Relaxed crystal structures

GaS (P63/mmc), relaxed in r2SCAN+rVV10:
{"group": "P6_3/mmc", "cell": {"a": 3.581, "c": 15.507}, "sites": [["Ga", "4e", 0, 0, 0.1714], ["S", "4f", "1/3", "2/3", 0.1024]]}

Cu2MoS4 (I-42m), relaxed in r2SCAN+rVV10:
{"group": "I-42m", "cell": {"a": 5.367, "c": 10.085}, "sites": [["Cu", "4c", 0, 0.5, 0], ["Mo", "2a", 0, 0, 0], ["S", "8i", 0.24, 0.24, 0.1277]]}
